Relaxed structures from a DFT study of Sn on Al's site in ScAl7N8 (Cm)

They can include metastable forms and reference structures, such as a clean host or a free molecule. Learned potentials proposed many of the starting structures, and made any amorphous part.

A periodic cell (Al27N32Sc4Sn, charge +1), relaxed in r2SCAN:
64
Lattice="-5.0116 6.3218 5.4805 5.0116 6.3218 -5.4805 -5.0257 6.3218 -5.484" pbc="T T T"
Al 0.026 10.995 -8.222
N -0.646 9.467 -7.423
Al -2.524 9.474 -7.337
Al -2.509 12.61 -7.286
Al -2.588 15.834 -7.3
N -0.584 12.526 -7.232
N -2.95 6.331 -5.487
Al 0.027 6.321 -5.465
Al -4.982 9.515 -5.51
N -3.037 9.477 -5.471
Sc -0.013 9.496 -5.496
N 2.051 9.496 -5.496
Sc -5.039 12.648 -5.462
N -2.975 12.64 -5.465
Al -4.992 15.804 -5.438
N -3.051 15.811 -5.446
Al -2.414 7.889 -4.579
Al 2.483 7.914 -4.573
N -5.665 8.003 -4.63
N -0.545 7.816 -4.494
N -5.602 10.956 -4.49
Al -2.478 11.073 -4.533
N -0.601 11.143 -4.481
Al -2.476 14.21 -4.536
N -5.613 14.323 -4.489
N -5.606 17.306 -4.493
N -3.084 4.738 -2.722
N 1.928 4.743 -2.733
Al 0.03 4.764 -2.739
Sn -5.005 7.917 -2.729
N -2.943 7.913 -2.727
Al 0.049 7.886 -2.729
N 1.975 7.887 -2.72
N -3.086 11.039 -2.721
Al -4.986 11.098 -2.737
Al 0.028 11.084 -2.74
Al -4.99 14.244 -2.736
N -3.084 14.241 -2.727
N -0.642 12.642 -1.96
N -0.59 6.324 -1.926
N -5.71 9.602 -1.872
Al -2.521 12.646 -1.85
Al -2.443 3.161 -1.835
N -0.529 3.17 -1.848
Al -2.458 6.288 -1.82
Al -2.387 9.516 -1.805
N -0.486 9.487 -1.814
Al -7.46 12.654 -1.839
N -5.547 12.662 -1.827
Sc 0.006 12.619 -0.051
N -3.025 6.32 0.015
Sc -5.014 9.511 0.048
N -2.944 9.485 -0.006
N -3.042 12.632 0.004
Al -4.975 6.301 0.079
Al -2.462 4.719 0.948
Al -2.464 7.92 0.946
Al -7.488 11.087 0.947
Al -2.462 11.055 0.944
N -5.603 7.81 0.974
N -5.612 11.177 0.995
Al -4.992 7.885 2.739
N -3.088 7.888 2.749
N -3.085 4.771 2.752

A periodic cell (Al27N32Sc4Sn, charge -1), relaxed in r2SCAN:
64
Lattice="-5.0116 6.3218 5.4805 5.0116 6.3218 -5.4805 -5.0257 6.3218 -5.484" pbc="T T T"
Al 0.003 10.952 -8.232
N -0.658 9.417 -7.44
Al -2.531 9.466 -7.35
Al -2.54 12.572 -7.294
Al -2.676 15.876 -7.306
N -0.702 12.298 -7.215
N 1.987 6.321 -5.457
N -3.038 9.477 -5.484
Sc -0.01 9.54 -5.518
N 2.065 9.483 -5.477
N -3.02 12.639 -5.458
Sc -5.028 6.342 -5.448
Al -4.993 9.486 -5.437
Al -5.028 15.806 -5.448
N -3.111 15.8 -5.432
N -0.499 7.83 -4.564
Al -2.379 7.881 -4.617
Al 2.521 7.921 -4.501
N -5.613 10.978 -4.502
Al -2.491 11.079 -4.539
N -0.627 11.173 -4.472
Al -2.508 14.207 -4.535
N -5.639 14.32 -4.5
N -5.62 17.297 -4.501
N -5.615 8.015 -4.431
Al 0.016 4.716 -2.762
N 1.891 4.706 -2.754
N -2.735 7.893 -2.813
Al -0.018 7.878 -2.758
Al -4.998 14.237 -2.751
N -3.086 4.713 -2.732
N 1.917 7.882 -2.694
N -3.102 11.042 -2.717
Al -5.019 11.144 -2.742
Al -0.018 11.118 -2.738
N -3.097 14.233 -2.718
Sn -4.932 7.943 -2.4
Al -2.444 6.29 -1.862
N -0.573 6.279 -1.948
N -5.915 9.879 -1.851
Al -7.466 12.635 -1.854
N -0.654 12.657 -1.895
Al -2.445 3.147 -1.82
N -0.539 3.146 -1.801
Al -2.393 9.48 -1.829
N -0.483 9.505 -1.821
Al -2.526 12.646 -1.828
N -5.55 12.709 -1.837
Sc -5.035 9.431 -0.085
Al -5.012 6.347 0.002
N -3.02 6.307 -0.011
Sc -0.042 6.329 -0.003
N -2.918 9.496 -0.017
N -7.959 12.639 -0.025
Al -4.972 12.627 0.004
Al -2.476 4.729 0.947
Al -2.493 7.917 0.923
Al -2.478 11.044 0.939
Al -7.474 11.064 0.923
N -5.657 7.799 1.021
N -5.603 11.15 0.978
N -3.167 4.812 2.71
N -3.106 7.88 2.737
Al -5.01 7.879 2.752

A periodic cell (Al27N32Sc4Sn, charge -3), relaxed in r2SCAN:
64
Lattice="-5.0116 6.3218 5.4805 5.0116 6.3218 -5.4805 -5.0257 6.3218 -5.484" pbc="T T T"
Al -0.034 11.024 -8.243
N -0.632 9.329 -7.552
Al -2.471 9.513 -7.377
Al -2.558 15.821 -7.335
Al -2.517 12.506 -7.237
N -0.906 11.722 -6.765
Sc -0.138 9.729 -5.607
N 1.944 6.328 -5.465
N -2.913 6.365 -5.482
N -3.004 9.534 -5.497
Al -4.98 9.566 -5.512
N 1.948 9.563 -5.504
N -3.058 15.81 -5.453
N -3.075 12.695 -5.417
Al -4.998 15.795 -5.444
Sc -5.016 6.41 -5.216
Al -2.372 7.942 -4.593
N -0.494 7.897 -4.592
Al 2.459 7.978 -4.574
N -5.618 11.022 -4.526
Al -2.43 11.15 -4.534
Al -2.499 14.222 -4.504
N -5.624 14.299 -4.526
N -5.678 17.231 -4.526
N -0.589 11.217 -4.269
Al -0.01 4.735 -2.828
N 1.856 4.713 -2.793
Al 0.015 7.906 -2.789
N -2.766 7.99 -2.781
Al -4.988 11.093 -2.774
Al -4.969 14.167 -2.778
N -3.073 4.718 -2.75
N 1.951 7.849 -2.703
N -3.076 11.079 -2.708
N -3.075 14.225 -2.697
Al 0.047 11.133 -2.601
Sn -4.934 7.602 -2.528
N -0.606 6.306 -2.026
N -5.76 9.67 -1.996
Al -2.482 6.327 -1.881
N -5.555 12.646 -1.857
Al -2.472 3.173 -1.812
N -0.555 3.208 -1.85
Al -2.372 9.526 -1.829
N -0.458 9.485 -1.792
Al -7.463 12.663 -1.831
Al -2.467 12.655 -1.799
N -0.594 12.674 -1.77
Sc -0.078 6.339 -0.062
Sc -5.046 9.333 -0.145
N -2.99 6.321 0.005
N -2.96 9.476 -0.038
Al -4.996 12.657 -0.019
Al -5.036 6.362 0.056
N -0.739 1.861 0.796
Al -2.48 7.923 0.929
Al -2.511 11.041 0.909
Al -7.462 11.087 0.917
N -5.597 11.128 0.897
Al -2.488 4.739 0.952
N -5.666 7.807 1.107
N -3.1 7.895 2.746
N -3.089 4.79 2.77
Al -5.007 7.887 2.821

A periodic cell (Al27N32Sc4Sn, charge -3, atomic moments summing to 1 μB), relaxed in r2SCAN:
64
Lattice="-5.0116 6.3218 5.4805 5.0116 6.3218 -5.4805 -5.0257 6.3218 -5.484" pbc="T T T"
Al 0.014 10.941 -8.198
N -0.617 9.279 -7.544
Al -2.45 9.531 -7.36
Al -2.356 12.583 -7.266
Al -2.553 15.816 -7.33
N -0.806 11.621 -6.697
Sc -0.111 9.714 -5.598
Al 0.039 6.347 -5.491
N 1.975 6.334 -5.46
N -2.917 6.362 -5.475
N -3.003 9.541 -5.497
Al -4.962 9.557 -5.498
N 1.988 9.56 -5.504
Al 0.023 12.598 -5.356
N -3.015 12.693 -5.44
Al -4.975 15.793 -5.423
N -3.029 15.812 -5.442
Sc -5.012 6.385 -5.265
N -0.515 7.888 -4.604
Al -2.381 7.954 -4.587
N -5.722 8.156 -4.641
Al 2.461 7.983 -4.542
N -5.593 11.022 -4.519
Al -2.408 11.143 -4.537
Al -2.461 14.212 -4.519
N -5.596 14.281 -4.53
N -5.637 17.239 -4.482
N -0.576 11.181 -4.221
N -3.057 4.709 -2.753
Al 0.02 4.77 -2.797
N 1.896 4.754 -2.761
Al -0.053 7.937 -2.788
N -2.77 8.028 -2.786
Al -4.966 11.084 -2.765
Al -4.939 14.139 -2.784
N 1.841 7.936 -2.733
N -3.065 11.098 -2.707
N -3.041 14.228 -2.706
Al 0.075 11.121 -2.569
Sn -5.088 7.609 -2.537
N -0.651 6.319 -2.018
N -5.725 9.659 -1.955
Al -2.546 6.363 -1.881
Al -2.441 3.178 -1.81
N -0.526 3.209 -1.844
Al -2.379 9.543 -1.822
N -5.531 12.632 -1.847
Al -7.439 12.674 -1.82
Al -2.452 12.662 -1.802
N -0.574 12.689 -1.775
N -0.476 9.516 -1.743
Sc -0.023 6.333 -0.088
Sc -5.027 9.385 -0.084
N -2.996 6.331 0.034
N -2.947 9.492 -0.011
Al -2.455 7.928 0.943
Al -7.447 11.094 0.926
N -5.575 11.144 0.918
Al -2.481 11.058 0.943
Al -2.46 4.742 0.958
N -5.614 7.792 1.078
N -3.058 4.801 2.784
Al -4.975 7.896 2.812
N -3.076 7.906 2.758

A periodic cell (Al27N32Sc4Sn, charge -2, atomic moments summing to 0.5 μB), relaxed in r2SCAN:
64
Lattice="-5.0116 6.3218 5.4805 5.0116 6.3218 -5.4805 -5.0257 6.3218 -5.484" pbc="T T T"
Al -0.026 10.969 -8.224
N -0.644 9.315 -7.54
Al -2.487 9.5 -7.375
Al -2.561 15.822 -7.324
Al -2.504 12.504 -7.232
N -0.866 11.765 -6.793
Sc -0.132 9.708 -5.602
Al 0.022 6.343 -5.495
N 1.955 6.33 -5.467
N -2.922 6.364 -5.483
N -3.011 9.53 -5.498
Al -4.98 9.558 -5.513
N 1.962 9.55 -5.503
Al -0.014 12.627 -5.389
N -3.067 12.686 -5.419
Al -4.996 15.794 -5.435
N -3.054 15.813 -5.45
Sc -5.017 6.384 -5.308
N -5.732 8.149 -4.652
Al -2.37 7.944 -4.599
N -0.494 7.895 -4.581
Al 2.46 7.97 -4.57
N -5.624 11.009 -4.52
Al -2.443 11.138 -4.529
Al -2.499 14.218 -4.515
N -5.628 14.297 -4.526
N -5.661 17.253 -4.507
N -0.6 11.194 -4.27
N -3.091 4.732 -2.75
Al -0.009 4.746 -2.808
N 1.859 4.715 -2.784
Al 0.022 7.907 -2.78
N -2.79 8 -2.788
Al -4.989 11.093 -2.769
Al -4.971 14.161 -2.779
N 1.961 7.851 -2.7
N -3.082 11.078 -2.708
N -3.074 14.23 -2.707
Sn -4.953 7.717 -2.608
Al 0.051 11.118 -2.609
N -0.619 6.315 -2.015
N -5.742 9.658 -1.964
N -0.559 3.2 -1.851
Al -2.497 6.338 -1.879
N -5.552 12.641 -1.851
Al -2.475 3.177 -1.818
Al -2.371 9.533 -1.829
N -0.459 9.487 -1.781
Al -7.46 12.664 -1.834
Al -2.481 12.656 -1.811
N -0.603 12.674 -1.804
Sc -0.07 6.334 -0.058
Sc -5.039 9.397 -0.087
N -3.023 6.329 0.001
N -2.955 9.483 -0.033
Al -2.49 4.738 0.947
Al -2.483 7.924 0.931
Al -2.503 11.048 0.92
Al -7.471 11.092 0.921
N -5.602 11.145 0.914
N -5.651 7.802 1.057
N -3.107 7.89 2.742
N -3.082 4.786 2.769
Al -5.01 7.889 2.793

A periodic cell (Al27N32Sc4Sn, atomic moments summing to 0.6 μB), relaxed in r2SCAN:
64
Lattice="-5.0116 6.3218 5.4805 5.0116 6.3218 -5.4805 -5.0257 6.3218 -5.484" pbc="T T T"
Al 0.022 10.971 -8.23
N -0.646 9.443 -7.428
Al -2.522 9.472 -7.344
Al -2.525 12.59 -7.293
Al -2.636 15.858 -7.31
N -0.643 12.405 -7.227
Sc -5.018 6.326 -5.485
Al 0.041 6.311 -5.47
N 1.988 6.318 -5.465
Al -4.982 9.497 -5.467
N -3.031 9.479 -5.479
Sc -0.002 9.514 -5.503
N 2.068 9.489 -5.484
N -2.992 12.641 -5.464
Al -5.004 15.807 -5.445
N -3.074 15.805 -5.443
Al -2.394 7.886 -4.603
N -0.518 7.82 -4.529
Al 2.518 7.919 -4.532
N -5.623 8.009 -4.507
N -5.601 10.974 -4.504
Al -2.477 11.077 -4.539
N -0.606 11.156 -4.477
Al -2.488 14.209 -4.536
N -5.619 14.322 -4.496
N -5.605 17.302 -4.499
Al 0.026 4.736 -2.753
N -2.837 7.908 -2.776
N -3.078 4.726 -2.731
N 1.912 4.724 -2.747
Al 0.027 7.881 -2.747
N 1.95 7.884 -2.706
N -3.086 11.043 -2.721
Al -4.994 11.133 -2.75
Al 0.01 11.108 -2.738
Al -4.988 14.243 -2.744
N -3.086 14.239 -2.723
Sn -4.959 7.945 -2.534
N -0.577 6.303 -1.945
N -5.817 9.755 -1.878
N -0.641 12.653 -1.921
Al -2.438 3.155 -1.827
N -0.528 3.156 -1.82
Al -2.446 6.29 -1.845
Al -2.375 9.503 -1.822
N -0.473 9.495 -1.822
Al -7.459 12.65 -1.848
Al -2.516 12.649 -1.839
N -5.544 12.688 -1.831
Al -4.987 6.321 0.043
N -3.017 6.317 -0.003
Sc -0.021 6.331 0.002
Sc -5.013 9.463 -0.025
N -2.922 9.492 -0.018
N -7.953 12.644 -0.018
Al -2.461 4.727 0.945
Al -2.471 7.92 0.932
Al -2.462 11.049 0.939
Al -7.471 11.073 0.931
N -5.626 7.804 1
N -5.596 11.151 0.979
N -3.121 4.796 2.729
Al -4.996 7.883 2.746
N -3.092 7.888 2.741

A periodic cell (Al27N32Sc4Sn, charge -5), relaxed in r2SCAN:
64
Lattice="-5.0116 6.3218 5.4805 5.0116 6.3218 -5.4805 -5.0257 6.3218 -5.484" pbc="T T T"
Al -0.001 10.942 -8.208
N -0.616 9.26 -7.556
Al -2.438 9.539 -7.363
Al -2.581 15.778 -7.369
Al -2.38 12.605 -7.288
N -0.806 11.553 -6.666
Sc -0.095 9.71 -5.606
N -2.93 6.348 -5.475
N 1.967 6.311 -5.47
N -3.012 9.535 -5.507
Al -4.978 9.558 -5.515
N 1.981 9.583 -5.528
Al 0.003 12.61 -5.359
N -3.018 12.677 -5.433
Al -4.962 15.797 -5.42
N -3.024 15.79 -5.446
Sc -5.038 6.425 -5.147
N -0.498 7.861 -4.715
Al -2.354 7.946 -4.625
Al 2.419 7.988 -4.53
N -5.585 11.038 -4.546
Al -2.404 11.132 -4.542
Al -2.452 14.196 -4.519
N -5.599 14.276 -4.542
N -5.659 17.208 -4.486
N -0.583 11.162 -4.2
N -3.061 4.68 -2.775
N 1.888 4.736 -2.776
Al 0.013 4.751 -2.828
Al -0.262 7.951 -2.82
N 1.68 7.974 -2.776
N -2.397 8.061 -2.812
Al -4.974 11.077 -2.787
Al -4.944 14.127 -2.796
N -3.071 11.102 -2.708
N -3.048 14.214 -2.705
Al 0.076 11.14 -2.547
Sn -5.178 7.42 -2.407
N -0.668 6.254 -2.02
N -5.771 9.696 -1.998
N -0.524 3.208 -1.862
Al -2.608 6.398 -1.919
N -5.54 12.624 -1.876
Al -2.435 3.176 -1.823
Al -2.351 9.565 -1.813
Al -7.447 12.662 -1.819
Al -2.434 12.658 -1.794
N -0.463 9.578 -1.698
N -0.564 12.691 -1.735
Sc -5.06 9.287 -0.18
Sc -0.025 6.336 -0.124
N -2.99 6.324 0.05
N -2.969 9.472 -0.02
Al -4.968 12.627 -0.044
N -0.769 1.872 0.761
Al -2.46 7.918 0.94
Al -2.491 11.037 0.932
Al -7.437 11.072 0.913
N -5.57 11.104 0.883
Al -2.456 4.746 0.953
N -5.623 7.773 1.138
N -3.066 4.81 2.775
Al -4.973 7.889 2.846
N -3.072 7.904 2.765

A periodic cell (Al27N32Sc4Sn, charge -4, atomic moments summing to 0.5 μB), relaxed in r2SCAN:
64
Lattice="-5.0116 6.3218 5.4805 5.0116 6.3218 -5.4805 -5.0257 6.3218 -5.484" pbc="T T T"
Al -0.022 10.986 -8.224
N -0.624 9.288 -7.562
Al -2.452 9.546 -7.369
Al -2.557 15.812 -7.353
Al -2.39 12.584 -7.277
N -0.87 11.588 -6.688
Sc -0.131 9.726 -5.611
N 1.95 6.331 -5.469
N -2.928 6.36 -5.478
N -3.014 9.542 -5.506
Al -4.977 9.566 -5.512
N 1.959 9.572 -5.517
N -3.046 15.804 -5.459
Al -0.011 12.645 -5.4
N -3.043 12.7 -5.445
Al -4.99 15.787 -5.443
Sc -5.031 6.409 -5.184
N -0.524 7.885 -4.627
Al -2.392 7.953 -4.6
Al 2.452 7.99 -4.56
Al -2.41 11.151 -4.558
N -5.605 11.036 -4.536
Al -2.475 14.212 -4.518
N -5.613 14.28 -4.54
N -5.672 17.21 -4.514
N -0.581 11.196 -4.229
N -3.069 4.697 -2.765
Al -0.002 4.76 -2.827
N 1.872 4.751 -2.782
Al -0.073 7.933 -2.808
N -2.753 8.026 -2.8
Al -4.978 11.09 -2.783
Al -4.956 14.144 -2.794
N 1.827 7.927 -2.748
N -3.072 11.101 -2.721
N -3.062 14.22 -2.706
Al 0.056 11.133 -2.571
Sn -5.077 7.497 -2.447
N -0.664 6.312 -2.042
N -5.75 9.678 -2
N -0.542 3.221 -1.854
Al -2.565 6.357 -1.894
N -5.551 12.638 -1.864
Al -2.458 3.175 -1.818
Al -2.394 9.539 -1.835
N -0.487 9.509 -1.764
Al -7.459 12.673 -1.824
Al -2.454 12.659 -1.801
N -0.581 12.683 -1.75
Sc -0.05 6.337 -0.108
Sc -5.055 9.316 -0.149
N -2.991 6.323 0.033
N -2.971 9.48 -0.031
Al -4.993 12.654 -0.028
N -0.739 1.867 0.79
Al -2.474 7.925 0.934
Al -2.506 11.047 0.92
Al -7.456 11.083 0.913
N -5.589 11.124 0.89
Al -2.476 4.742 0.954
N -5.644 7.789 1.125
N -3.08 4.804 2.778
Al -4.991 7.895 2.836
N -3.088 7.911 2.757

A periodic cell (Al27N32Sc4Sn, atomic moments summing to 0.7 μB), relaxed in r2SCAN:
64
Lattice="-5.0116 6.3218 5.4805 5.0116 6.3218 -5.4805 -5.0257 6.3218 -5.484" pbc="T T T"
Al 0.029 11.041 -8.173
N -0.645 9.469 -7.409
Al -2.524 9.475 -7.324
Al -2.456 12.642 -7.305
N -0.544 12.642 -7.296
Al -2.524 15.809 -7.324
Al -4.974 9.478 -5.471
N -3.044 9.491 -5.477
Sc -0.013 9.463 -5.473
N 2.064 9.461 -5.47
Sc -5.034 12.642 -5.458
N -2.964 12.642 -5.483
Al -4.974 15.805 -5.471
N -3.044 15.793 -5.477
N 2.381 6.32 -5.441
Al -2.471 11.075 -4.55
Al -2.471 14.209 -4.55
Al -2.566 7.894 -4.518
N -5.522 8.025 -4.456
Al 2.642 7.953 -4.499
N -5.617 10.942 -4.538
N -0.594 11.15 -4.52
N -5.617 14.342 -4.538
N -5.522 17.259 -4.456
N -0.699 7.902 -4.378
Al -5.004 11.018 -2.789
Al 0.022 11.062 -2.763
Al -5.004 14.265 -2.789
N -3.092 4.724 -2.681
Al 0.025 4.741 -2.677
N 1.936 4.752 -2.724
Al -4.983 7.921 -2.692
N -3.093 7.915 -2.681
Al 0.024 7.899 -2.676
N 1.935 7.888 -2.724
N -3.086 11.055 -2.733
N -3.086 14.229 -2.733
N -5.699 12.642 -2.107
N -0.573 12.642 -1.997
N -0.616 6.32 -1.91
N -5.657 9.493 -1.929
Al -7.568 12.642 -1.882
Al -2.443 12.642 -1.88
Al -2.445 3.147 -1.815
N -0.533 3.137 -1.809
Al -2.504 6.32 -1.824
Al -2.446 9.493 -1.815
N -0.534 9.503 -1.809
Al -4.986 6.32 0.025
N -3.034 6.32 0.025
Sc -5.026 9.499 0.008
N -2.948 9.501 0.01
N -7.998 12.642 -0.02
Sn -4.947 12.643 -0.047
Sc -0.1 12.642 -0.005
Al -2.467 4.719 0.938
Al -2.467 7.922 0.938
N -5.605 7.813 0.961
Al -2.369 11.008 0.981
Al -7.577 11.069 0.962
N -5.709 11.062 1.101
N -3.105 4.721 2.732
Al -4.989 7.9 2.717
N -3.105 7.919 2.732

A periodic cell (Al27N32Sc4Sn, charge -1), relaxed in r2SCAN:
64
Lattice="-5.0116 6.3218 5.4805 5.0116 6.3218 -5.4805 -5.0257 6.3218 -5.484" pbc="T T T"
Al 0.035 11.046 -8.17
N -0.646 9.466 -7.422
Al -2.521 9.471 -7.332
Al -2.467 12.641 -7.283
N -0.547 12.641 -7.287
Al -4.952 9.42 -5.507
Sc -0.029 9.421 -5.471
N 2.046 9.434 -5.472
N -3.027 9.47 -5.486
N -3.005 12.642 -5.47
N -3.023 15.815 -5.484
Al -4.949 15.862 -5.5
N 2.441 6.319 -5.42
Sc -5.1 12.642 -5.319
N -5.623 10.823 -4.606
Al -2.484 11.071 -4.561
Al -2.485 14.211 -4.56
N -5.621 14.457 -4.6
Al -2.541 7.884 -4.513
Al 2.655 7.934 -4.495
N -5.502 7.995 -4.454
N -0.606 11.144 -4.546
N -5.501 17.287 -4.451
N -0.694 7.906 -4.304
Al -5.027 11.007 -2.854
Al -0.001 11.063 -2.786
Al -5.027 14.271 -2.845
N -3.084 4.733 -2.676
N 1.946 4.756 -2.711
Al -4.979 7.915 -2.691
N -3.089 7.908 -2.671
N 1.946 7.885 -2.709
N -3.098 11.048 -2.744
N -3.097 14.233 -2.744
Al 0.032 4.749 -2.635
Al 0.031 7.895 -2.627
N -5.828 12.636 -2.598
Al -7.551 12.64 -1.985
N -0.603 12.642 -2.03
Al -7.532 9.492 -1.851
N -5.657 9.496 -1.942
Al -2.478 12.641 -1.858
Al -2.452 3.139 -1.812
N -0.544 3.114 -1.821
Al -2.484 6.321 -1.804
N -0.598 6.319 -1.832
Al -2.451 9.5 -1.809
N -0.543 9.529 -1.812
N -7.948 12.644 -0.071
Sn -4.977 12.659 -0.083
Al -4.978 6.319 0.022
N -3.024 6.32 0.039
Sc -5.04 9.538 0.009
N -2.966 9.527 0.01
Sc -0.099 12.639 -0.034
Al -2.457 4.694 0.941
N -5.618 7.818 0.934
Al -2.456 7.945 0.941
Al -2.356 11.027 0.985
Al -7.545 11.083 0.963
N -5.692 11.075 1.156
N -3.144 4.69 2.713
Al -5.011 7.898 2.693
N -3.143 7.948 2.714

A periodic cell (Al27N32Sc4Sn, charge -3), relaxed in r2SCAN:
64
Lattice="-5.0116 6.3218 5.4805 5.0116 6.3218 -5.4805 -5.0257 6.3218 -5.484" pbc="T T T"
Al 0.014 11.054 -8.136
N -0.692 9.506 -7.426
Al -2.54 9.482 -7.329
Al -2.477 12.641 -7.281
N -0.569 12.64 -7.272
Al -2.54 15.801 -7.33
Sc -0.014 9.219 -5.48
Al -4.961 9.429 -5.466
N 2.09 9.439 -5.455
N -3.05 9.467 -5.49
N -2.972 12.641 -5.461
N -3.039 15.822 -5.483
Al -4.951 15.859 -5.459
Sc -5.063 12.638 -5.249
Al -2.431 11.041 -4.583
N -0.561 11.103 -4.587
Al -2.435 14.238 -4.579
Al -2.574 7.873 -4.483
Al 2.656 7.917 -4.516
N -5.603 10.83 -4.535
N -5.6 14.452 -4.541
N -5.489 7.986 -4.433
N -5.486 17.296 -4.426
N -0.807 7.955 -4.18
N -3.044 11.03 -2.779
Al 0.005 11.039 -2.82
N -3.054 14.245 -2.77
N 1.925 4.77 -2.721
Al -5.003 7.903 -2.66
N 1.924 7.869 -2.721
Al -5.011 11.005 -2.729
Al -5.017 14.281 -2.743
N -3.118 4.741 -2.626
Al 0.004 4.764 -2.61
N -3.129 7.898 -2.618
Al 0.003 7.886 -2.599
N -5.855 12.645 -2.594
N -0.559 12.644 -2.087
Al -7.579 12.644 -1.962
N -5.706 9.448 -1.949
Al -2.419 12.635 -1.911
Al -2.442 3.145 -1.799
N -0.535 3.109 -1.782
Al -2.485 6.32 -1.767
Al -2.435 9.492 -1.801
N -0.527 9.541 -1.767
N -0.596 6.321 -1.749
Sn -4.857 12.619 -0.359
N -7.992 12.647 -0.066
Sc -0.134 12.639 -0.052
Al -4.976 6.32 0.037
N -2.922 9.518 0.025
Sc -5.022 9.732 -0.011
N -2.436 12.636 0.002
N -3.015 6.319 0.073
N -5.578 7.862 0.897
Al -2.446 4.685 0.957
Al -2.444 7.952 0.956
Al -2.35 11.036 0.968
Al -7.573 11.102 0.992
N -5.79 11.063 1.267
N -3.142 4.685 2.722
Al -5.006 7.926 2.66
N -3.143 7.956 2.719

A periodic cell (Al55N64Sc8Sn, charge +1), relaxed in r2SCAN:
128
Lattice="-10.0372 -6.3218 -0.0035 10.0372 -6.3218 0.0035 0.0141 -6.3218 10.9645" pbc="T T T"
N -2.945 -9.48 0.002
Al 0.037 -9.483 0.021
N 1.981 -9.474 0.012
Sn -5 -6.322 0.011
N -2.903 -6.322 0.011
N 2.067 -6.322 0
Al 5.057 -6.322 0.033
N 7.012 -6.322 0.023
N -2.945 -3.164 0.002
Al 0.037 -3.161 0.021
N 1.981 -3.17 0.012
Al -2.454 -11.054 0.95
N -0.567 -10.976 0.985
Al 2.497 -11.043 0.965
Al -2.413 -7.953 0.97
N -0.554 -8.002 0.995
Al -7.54 -7.922 0.961
Al 2.548 -7.881 0.951
Al 7.583 -7.912 0.953
N 4.433 -7.796 0.998
Al 2.548 -4.763 0.951
N 4.433 -4.848 0.998
Al -2.413 -4.691 0.969
N -0.554 -4.641 0.995
N -0.567 -1.667 0.985
N -5.652 -7.921 1.062
N -5.652 -4.723 1.062
Al -4.983 -11.086 2.753
N -3.074 -11.078 2.756
Al 5.06 -11.057 2.807
Al 0.025 -11.046 2.758
N 1.931 -11.046 2.769
Al -10.012 -7.919 2.754
N -8.106 -7.92 2.766
Al -4.978 -7.909 2.804
N -3.077 -7.887 2.753
Al 0.046 -7.921 2.759
N 1.949 -7.917 2.762
Al 5.054 -7.88 2.757
N 6.963 -7.888 2.76
N -3.077 -4.756 2.753
Al 0.046 -4.722 2.759
N 1.949 -4.727 2.762
N -0.626 -9.481 3.545
N -5.64 -6.322 3.536
N -0.626 -3.163 3.545
Al 2.505 -12.644 3.645
Al -2.504 -9.487 3.645
Al 7.534 -9.478 3.649
Al 2.517 -6.322 3.646
N 4.4 -6.322 3.551
Al -2.435 -12.644 3.662
N -0.521 -12.644 3.667
Al -7.455 -9.487 3.664
N -5.535 -9.493 3.676
Al 2.582 -9.478 3.667
N 4.501 -9.472 3.68
Al -2.427 -6.322 3.662
N -0.514 -6.322 3.663
N -2.946 -12.644 5.484
Al 0.046 -12.644 5.513
N 2.001 -12.644 5.5
Sc 5.014 -12.644 5.487
N -7.968 -9.479 5.48
Al -4.974 -9.48 5.511
N -3.024 -9.484 5.498
Sc 0 -9.48 5.481
N 2.069 -9.486 5.483
Al 5.063 -9.486 5.514
N 7.014 -9.482 5.501
N -2.952 -6.322 5.478
Al 0.039 -6.322 5.513
N 1.992 -6.322 5.499
Sc 5.02 -6.322 5.481
Sc 0 -3.163 5.481
Al -2.45 -14.209 6.419
Al 2.562 -14.24 6.429
Al -2.45 -11.078 6.419
Al 7.576 -11.078 6.429
Al -7.484 -11.045 6.416
Al 2.562 -11.048 6.428
Al -2.461 -7.887 6.425
Al 2.552 -7.92 6.42
N -0.571 -14.131 6.471
N -0.571 -11.157 6.471
N -5.601 -10.961 6.451
N 4.447 -10.969 6.476
N -5.59 -7.996 6.472
N 4.436 -8.004 6.454
N -0.581 -7.807 6.471
N -0.581 -4.836 6.47
N -3.07 -14.234 8.238
Al 0.058 -14.21 8.224
N 1.96 -14.211 8.24
N -8.101 -11.069 8.228
N -3.07 -11.054 8.239
Al 0.058 -11.077 8.223
N 1.96 -11.077 8.239
Al -4.971 -11.009 8.179
Al 5.061 -11.05 8.232
N 6.969 -11.048 8.245
Al 5.067 -7.957 8.183
Al -4.976 -7.916 8.229
N -3.068 -7.918 8.241
Al 0.029 -7.89 8.226
N 1.936 -7.897 8.232
Al 0.03 -4.754 8.226
N -5.579 -12.644 9.003
N -0.584 -12.644 9.019
N -5.633 -9.489 9.029
N 4.404 -9.477 9.032
N -0.609 -6.322 9.034
Al -2.422 -15.805 9.137
N -0.512 -15.8 9.143
Al 2.515 -15.804 9.121
Al -7.505 -12.644 9.095
Al -2.441 -12.644 9.076
Al 2.594 -12.644 9.141
Al 7.54 -12.644 9.129
Al -2.422 -9.482 9.136
N -0.512 -9.488 9.143
Al 2.515 -9.484 9.121
N 4.512 -12.644 9.152
Sc 5.038 -15.749 10.96
Sc -10.01 -12.644 10.955
N -7.905 -12.644 10.959
Sc 0.016 -12.644 10.963
Sc 5.038 -9.538 10.96
